Relaxed crystal structures

MgHgSeS (P3m1), relaxed in r2SCAN:
{"group": "P3m1", "cell": {"a": 4.19, "c": 6.85}, "sites": [["Mg", "1a", 0, 0, 0], ["Hg", "1b", "1/3", "2/3", 0.466], ["Se", "1a", 0, 0, 0.621], ["S", "1b", "1/3", "2/3", 0.0923]]}
